Relaxed crystal structures

MnV5O6 (Pmm2), relaxed in r2SCAN+U:
{"group": "Pmm2", "cell": {"a": 3.147, "b": 12.994, "c": 2.982}, "sites": [["Mn", "1a", 0, 0, 0.045], ["O", "1c", 0.5, 0, 0.5345], ["V", "2h", 0.5, 0.1687, 0.4872], ["O", "2g", 0, 0.1703, -0.0104], ["V", "2g", 0, 0.3348, 0.0518], ["O", "2h", 0.5, 0.3343, 0.5485], ["V", "1d", 0.5, 0.5, 0.4817], ["O", "1b", 0, 0.5, -0.0147]]}
